Relaxed point defects in Sc6N3Al4 (Cmcm)

Each is one defect in a periodic cell, named by the atoms that it adds and removes. Nearby atoms may have rearranged, and its site needn't be the most stable one. Unless it was free, the lattice is the bulk crystal's, which may come from another functional.

One Al vacancy (Al23N18Sc36), relaxed in r2SCAN:
77
Lattice="-9.8446 0 0 4.9223 -8.5274 0 0 0 14.4141" pbc="T T T"
N 0.027 -5.722 0.045
N -6.518 -0.032 0.046
N -3.25 -0.019 0.046
N -8.173 -2.877 0.051
N -1.609 -2.866 0.051
N -9.805 -0.029 0.051
Sc -4.884 -6.602 1.089
Sc -6.479 -3.852 1.089
Sc -3.3 -3.845 1.089
Sc -1.654 -6.648 1.226
Sc 1.71 -6.627 1.226
Sc -4.875 -1.025 1.226
Sc 0.007 -3.856 1.313
Sc -8.123 -0.982 1.313
Sc -1.625 -0.934 1.313
Al -1.309 -8.353 3.604
Al 1.352 -8.401 3.604
Al -3.703 -7.527 3.604
Al 3.513 -7.095 3.604
Al 0.061 -6.073 3.604
Al -2.148 -4.851 3.604
Al -4.887 -4.765 3.604
Al 1.975 -4.414 3.604
Al -6.185 -2.351 3.604
Al -3.09 -2.359 3.604
Al 0.034 -1.925 3.604
Sc 0.007 -3.856 5.894
Sc -8.123 -0.982 5.894
Sc -1.625 -0.934 5.894
Sc -1.654 -6.648 5.981
Sc 1.71 -6.627 5.981
Sc -4.875 -1.025 5.981
Sc -4.884 -6.602 6.118
Sc -6.479 -3.852 6.118
Sc -3.3 -3.845 6.118
N 0.027 -5.722 7.162
N -8.173 -2.877 7.156
N -1.609 -2.866 7.156
N -9.805 -0.029 7.156
N -6.518 -0.032 7.161
N -3.25 -0.019 7.161
N -6.531 -5.712 7.287
N -3.248 -5.717 7.287
N -4.884 -2.871 7.287
Sc 0.035 -7.609 8.338
Sc 0.034 -1.924 8.279
Sc -3.228 -7.671 8.41
Sc 3.297 -7.664 8.411
Sc -1.549 -4.756 8.411
Sc 1.612 -4.752 8.411
Sc -6.567 -1.88 8.41
Sc -3.203 -1.877 8.41
Sc -4.888 -4.767 8.667
Al -1.321 -8.394 10.811
Al 1.393 -8.39 10.811
Al -4.888 -7.238 10.811
Al -2.646 -6.064 10.811
Al 2.713 -6.06 10.811
Al 0.032 -6.042 10.811
Al -7.027 -3.531 10.811
Al -2.749 -3.532 10.811
Al 0.033 -3.484 10.811
Al -4.886 -2.176 10.811
Al -8.459 -1.146 10.811
Al -1.315 -1.143 10.811
Sc -4.888 -4.767 12.954
Sc -3.228 -7.671 13.211
Sc 3.297 -7.664 13.211
Sc -1.549 -4.756 13.21
Sc 1.612 -4.752 13.211
Sc -6.567 -1.88 13.211
Sc -3.203 -1.877 13.211
Sc 0.035 -7.609 13.283
Sc 0.034 -1.924 13.343
N -6.531 -5.712 14.334
N -3.248 -5.717 14.334
N -4.884 -2.871 14.334
